Relaxed structures from a DFT study of a free-standing (100) film of 6 cation layers cut from monoclinic (P21/c) HfO2; with 2 × (O replaced by NH) on each face per 27 Å² cell

They can include metastable forms, forms that only their symmetry keeps from distorting, and reference structures, such as a clean host or a free molecule. Many lattices were held, and may come from another functional. Learned potentials proposed many of the starting structures, and made any amorphous part.

A film (4 H, 12 Hf, 4 N and 20 O atoms), relaxed in r2SCAN+rVV10:
40
Lattice="5.1829 0 0 0 5.2489 0 0 0 30.3" pbc="T T F"
H 0.881 0.781 7.023
H 1.739 2.188 7.038
N 1.305 1.481 7.622
O 1.34 4.103 8.002
Hf 0.318 2.83 9.15
Hf 2.305 0.183 9.157
O 3.917 1.468 9.682
O 3.896 4.099 9.802
N 1.356 1.543 10.388
O 1.246 4.167 10.529
Hf 4.979 0.275 11.258
Hf 2.801 2.844 11.266
O 4.382 2.043 12.243
O 3.37 4.685 12.243
O 0.776 0.177 13.046
O 1.801 2.797 13.045
Hf 0.214 1.985 14.041
Hf 2.376 4.613 14.024
O 3.833 0.665 14.876
O 3.932 3.286 14.873
O 1.341 0.772 15.425
O 1.242 3.393 15.424
Hf 2.805 2.074 16.258
Hf 4.967 4.694 16.275
O 4.392 1.262 17.254
O 3.369 3.881 17.254
O 1.789 2.017 18.055
O 0.778 4.624 18.057
Hf 0.21 1.217 19.033
Hf 2.388 3.785 19.041
O 3.837 5.143 19.77
N 3.947 2.518 19.911
O 1.304 5.211 20.497
O 1.326 2.592 20.616
Hf 2.909 1.231 21.149
Hf 4.896 3.878 21.142
O 3.93 5.205 22.297
N 3.899 2.579 22.677
H 4.332 1.87 23.26
H 3.474 3.278 23.277

A film (4 H, 12 Hf, 4 N and 20 O atoms), relaxed in r2SCAN+rVV10:
40
Lattice="5.1829 0 0 0 5.2489 0 0 0 30.2" pbc="T T F"
H 1.821 3.409 7.016
H 0.92 4.778 7.002
N 1.367 4.097 7.607
O 1.293 1.468 7.839
Hf 2.317 0.292 9.073
Hf 0.343 2.727 9.07
O 3.933 1.478 9.633
O 3.917 4.1 9.706
O 1.269 4.179 10.312
N 1.373 1.549 10.424
Hf 4.995 0.246 11.183
Hf 2.825 2.879 11.195
O 4.379 2.032 12.169
O 3.368 4.697 12.171
O 0.773 0.161 12.973
O 1.796 2.82 12.967
Hf 0.218 1.987 13.956
Hf 2.379 4.617 13.959
O 3.84 0.668 14.803
O 3.939 3.289 14.794
O 1.347 0.777 15.345
O 1.248 3.396 15.353
Hf 2.813 2.078 16.181
Hf 4.975 4.699 16.199
O 4.401 1.268 17.177
O 3.376 3.886 17.175
O 1.799 2.022 17.979
O 0.786 4.63 17.98
Hf 0.218 1.223 18.956
Hf 2.396 3.791 18.963
O 3.845 5.149 19.691
N 3.955 2.524 19.833
O 1.312 5.218 20.42
O 1.334 2.599 20.538
Hf 2.917 1.237 21.071
Hf 4.904 3.884 21.064
O 3.94 5.213 22.219
N 3.904 2.587 22.599
H 4.337 1.879 23.184
H 3.479 3.287 23.198

A film (4 H, 12 Hf, 4 N and 20 O atoms), relaxed in r2SCAN+rVV10:
40
Lattice="5.1829 0 0 0 5.2489 0 0 0 30.2" pbc="T T F"
H 1.723 3.475 6.991
H 0.877 4.88 6.993
N 1.299 4.176 7.589
O 1.273 1.552 7.907
Hf 2.307 0.341 9.081
Hf 0.262 2.798 9.08
N 3.876 1.553 9.693
O 3.883 4.174 9.702
O 1.241 4.224 10.327
O 1.323 1.603 10.464
Hf 4.903 0.296 11.172
Hf 2.856 2.907 11.177
O 4.353 2.057 12.224
O 3.394 4.682 12.184
O 0.811 0.222 12.948
O 1.773 2.846 12.947
Hf 0.228 1.994 13.974
Hf 2.356 4.621 13.967
O 3.834 0.665 14.81
O 3.931 3.291 14.812
O 1.341 0.773 15.364
O 1.246 3.4 15.358
Hf 2.812 2.076 16.194
Hf 4.961 4.697 16.212
O 4.39 1.261 17.192
O 3.37 3.88 17.194
O 1.787 2.02 17.99
O 0.778 4.627 17.993
Hf 0.211 1.218 18.971
Hf 2.386 3.786 18.978
O 3.837 5.143 19.707
N 3.946 2.519 19.848
O 1.305 5.213 20.435
O 1.324 2.594 20.552
Hf 2.91 1.232 21.087
Hf 4.895 3.88 21.079
O 3.937 5.213 22.234
N 3.89 2.585 22.615
H 4.323 1.881 23.203
H 3.465 3.289 23.209
